Relaxed surfaces of IrRhBi2Se2 (P21)

Miller indices refer to the conventional cell with roughly a = 6.3 Å, b = 6.3 Å, c = 6.3 Å, beta = 90.0°. A slab's termination, or an adsorbate's site, needn't be the most stable one. Unless it was free, the lattice is the bulk crystal's, which may come from another functional.

A (001) slab (8 Bi, 4 Ir, 4 Rh and 8 Se atoms), relaxed in RPBE:
24
Lattice="6.4318 0 0 0 6.4311 0 0 0 25.7739" pbc="T T F"
Bi 5.412 5.46 7.196
Se 2.278 4.011 7.403
Rh 0.062 3.14 8.109
Ir 3.078 6.178 8.429
Se 0.72 0.716 8.731
Bi 4.017 2.311 8.849
Bi 0.931 4.037 10.459
Se 4.121 5.608 10.513
Ir 6.394 0.06 11.163
Rh 3.393 3.256 11.361
Se 5.716 2.388 12.031
Bi 2.457 0.8 12.099
Se 2.5 4.001 13.743
Bi 5.672 5.589 13.675
Rh 0.177 3.133 14.413
Ir 3.178 6.329 14.611
Se 0.905 0.781 15.261
Bi 4.147 2.352 15.315
Bi 0.801 4.078 16.925
Se 3.936 5.673 17.043
Ir 6.294 0.211 17.345
Rh 3.278 3.249 17.665
Se 5.494 2.378 18.371
Bi 2.196 0.929 18.578

A (001) slab with H added as an adsorbate (8 Bi, 1 H, 4 Ir, 4 Rh and 8 Se atoms, net moment 0.3 μB), relaxed in RPBE with the first 16 atoms held:
25
Lattice="0 6.4311 0 -6.4318 0 0 0 0 25.7739" pbc="T T F"
Bi -1.02 5.46 5.946
Se -4.153 4.011 6.153
Rh -6.37 3.14 6.859
Ir -3.354 6.178 7.179
Se -5.711 0.716 7.481
Bi -2.415 2.311 7.599
Bi -5.501 4.037 9.209
Se -2.311 5.608 9.263
Ir -0.038 0.06 9.913
Rh -3.039 3.256 10.111
Bi -3.975 0.8 10.849
Se -0.716 2.388 10.781
Bi -0.759 5.589 12.425
Se -3.932 4.001 12.493
Rh -6.255 3.133 13.163
Ir -3.254 6.329 13.361
Se -5.597 0.778 14.018
Bi -2.274 2.343 14.034
Bi -5.564 3.986 15.747
Se -2.445 5.624 15.704
Ir -0.079 0.057 16.358
Rh -3.024 3.202 16.418
Se -0.827 2.32 17.202
Bi -4.093 0.843 17.308
H -0.494 5.926 17.798

A (001) slab with H added as an adsorbate (8 Bi, 1 H, 4 Ir, 4 Rh and 8 Se atoms), relaxed in RPBE with the first 16 atoms held:
25
Lattice="0 6.4311 0 -6.4318 0 0 0 0 25.7739" pbc="T T F"
Bi -1.02 5.46 5.946
Se -4.153 4.011 6.153
Rh -6.37 3.14 6.859
Ir -3.354 6.178 7.179
Se -5.711 0.716 7.481
Bi -2.415 2.311 7.599
Bi -5.501 4.037 9.209
Se -2.311 5.608 9.263
Ir -0.038 0.06 9.913
Rh -3.039 3.256 10.111
Bi -3.975 0.8 10.849
Se -0.716 2.388 10.781
Bi -0.759 5.589 12.425
Se -3.932 4.001 12.493
Rh -6.255 3.133 13.163
Ir -3.254 6.329 13.361
Se -5.523 0.807 13.98
Bi -2.297 2.375 14.116
Bi -5.748 4.092 15.715
Se -2.623 5.709 15.838
Ir -0.256 0.281 16.019
Rh -3.299 3.279 16.547
Se -1.042 2.399 17.202
Bi -4.376 0.936 17.388
H -3.814 3.724 18.001

A (001) slab with H added as an adsorbate (8 Bi, 1 H, 4 Ir, 4 Rh and 8 Se atoms), relaxed in RPBE with the first 16 atoms held:
25
Lattice="0 6.4311 0 -6.4318 0 0 0 0 25.7739" pbc="T T F"
Bi -1.02 5.46 5.946
Se -4.153 4.011 6.153
Rh -6.37 3.14 6.859
Ir -3.354 6.178 7.179
Se -5.711 0.716 7.481
Bi -2.415 2.311 7.599
Bi -5.501 4.037 9.209
Se -2.311 5.608 9.263
Ir -0.038 0.06 9.913
Rh -3.039 3.256 10.111
Bi -3.975 0.8 10.849
Se -0.716 2.388 10.781
Bi -0.759 5.589 12.425
Se -3.932 4.001 12.493
Rh -6.255 3.133 13.163
Ir -3.254 6.329 13.361
Se -5.552 0.764 14.046
Bi -2.258 2.35 13.989
Bi -5.688 4.083 15.69
H -4.022 2.015 15.803
Se -2.508 5.674 15.833
Ir -0.146 0.176 16.209
Rh -3.19 3.238 16.397
Se -0.935 2.356 17.173
Bi -4.249 0.778 17.501

A (001) slab with H added as an adsorbate (8 Bi, 1 H, 4 Ir, 4 Rh and 8 Se atoms), relaxed in RPBE with the first 16 atoms held:
25
Lattice="0 6.4311 0 -6.4318 0 0 0 0 25.7739" pbc="T T F"
Bi -1.02 5.46 5.946
Se -4.153 4.011 6.153
Rh -6.37 3.14 6.859
Ir -3.354 6.178 7.179
Se -5.711 0.716 7.481
Bi -2.415 2.311 7.599
Bi -5.501 4.037 9.209
Se -2.311 5.608 9.263
Ir -0.038 0.06 9.913
Rh -3.039 3.256 10.111
Bi -3.975 0.8 10.849
Se -0.716 2.388 10.781
Bi -0.759 5.589 12.425
Se -3.932 4.001 12.493
Rh -6.255 3.133 13.163
Ir -3.254 6.329 13.361
Se -5.545 0.774 13.917
Bi -2.284 2.367 14.082
Bi -5.549 4.115 15.716
Se -2.368 5.696 15.796
H -5.249 1.382 16.108
Ir -0.019 0.291 16.204
Rh -3.057 3.261 16.488
Se -0.854 2.456 17.269
Bi -3.908 0.821 17.573
